Relaxed point defects in MnFe4Si3 (Amm2)

Each is one defect in a periodic cell, named by the atoms that it adds and removes. Nearby atoms may have rearranged, and its site needn't be the most stable one. Unless it was free, the lattice is the bulk crystal's, which may come from another functional.

One interstitial O atom (Fe48Mn12OSi36, net moment 127.2 μB), relaxed in r2SCAN with the lattice free:
97
Lattice="9.3369 0 0.0015 -4.6681 -5.8312 10.2982 0.0008 -23.3249 20.598" pbc="T T T"
Fe 2.281 -1.427 1.637
Fe 6.979 -1.375 1.596
Si 4.702 -2.357 2.209
Si -0.03 -2.317 2.193
Fe 2.323 -4.477 5.041
Fe 6.992 -4.474 5.039
Si -0.017 -3.524 5.623
Si 4.656 -3.519 5.622
Fe -0.007 -5.833 5.893
Fe 4.661 -5.833 5.908
Si 2.329 -5.833 6.943
Si 6.999 -5.833 6.94
Fe 1.159 -7.825 7.646
Fe 3.498 -7.816 7.655
Fe 5.82 -7.807 7.653
Fe 8.169 -7.806 7.675
Si 0.045 -5.833 8.236
Si 4.635 -5.833 8.277
Si 0.004 -9.377 9.045
Si 4.655 -9.358 9.06
Fe -2.396 -5.833 9.357
Fe 2.316 -5.833 9.356
Si 2.334 -8.151 9.708
Si 6.948 -8.21 9.681
Mn 0.022 -7.246 10.245
Mn 4.65 -7.18 10.296
Si 2.336 -11.665 10.368
Si 7.004 -11.665 10.379
Fe -1.166 -9.682 11.09
Fe 1.163 -9.706 11.085
Fe 3.5 -9.692 11.092
Fe 5.823 -9.697 11.103
Si -0.011 -11.665 11.715
Si 4.658 -11.665 11.718
Fe 2.325 -11.665 12.777
Fe 6.997 -11.665 12.771
Si 2.327 -13.965 13.149
Si 2.327 -9.364 13.149
Si 6.999 -13.951 13.16
Si -2.338 -9.378 13.158
Mn -0.006 -12.993 13.735
Mn 4.662 -13.009 13.726
Mn -0.006 -10.336 13.735
Mn 4.662 -10.32 13.726
Fe 1.159 -15.525 14.527
Fe 3.495 -15.515 14.526
Fe 5.818 -15.508 14.523
Fe 8.166 -15.522 14.514
Fe -2.345 -13.021 15.339
Fe 2.324 -13.024 15.337
Si -0.012 -13.979 15.92
Si 4.652 -13.974 15.923
Fe 2.326 -17.496 16.199
Fe 6.986 -17.496 16.225
Si -2.339 -15.191 16.575
Si 2.328 -15.189 16.582
Mn 4.662 -18.843 17.144
Mn 4.662 -16.149 17.144
Mn -0.011 -18.845 17.16
Mn -0.011 -16.147 17.16
Fe 6.998 -18.852 18.765
Fe 2.323 -18.833 18.755
Fe 2.323 -16.159 18.755
Fe -2.339 -16.139 18.763
Si 4.673 -19.784 19.345
Si -0.013 -19.803 19.358
Fe 0.009 -17.496 19.642
Fe 4.656 -17.496 19.646
Si 2.28 -20.95 19.979
Si 7.003 -21.009 20.008
Mn 4.69 -21.914 20.544
Mn -0.018 -21.98 20.594
O 3.478 -23.327 21.37
Fe -3.505 -19.454 21.383
Fe -1.168 -19.468 21.39
Fe 1.155 -19.463 21.401
Fe 3.503 -19.479 21.39
Fe -2.357 -21.954 22.193
Fe 2.282 -21.903 22.235
Si -0.029 -21.012 22.791
Si 4.703 -20.972 22.807
Fe 0.004 -23.327 23.058
Fe 4.665 -23.327 23.096
Si -2.325 -23.327 24.091
Si 2.289 -23.327 24.161
Fe -1.173 -25.308 24.825
Fe 1.15 -25.315 24.821
Fe 3.498 -25.301 24.813
Fe 5.828 -25.298 24.827
Si -0.015 -23.327 25.44
Si 4.658 -23.327 25.467
Si -2.34 -25.634 26.88
Si 2.33 -25.631 26.875
Fe -3.516 -27.185 28.249
Fe 1.16 -27.167 28.244
Fe -1.167 -27.185 28.272
Fe 3.499 -27.176 28.253
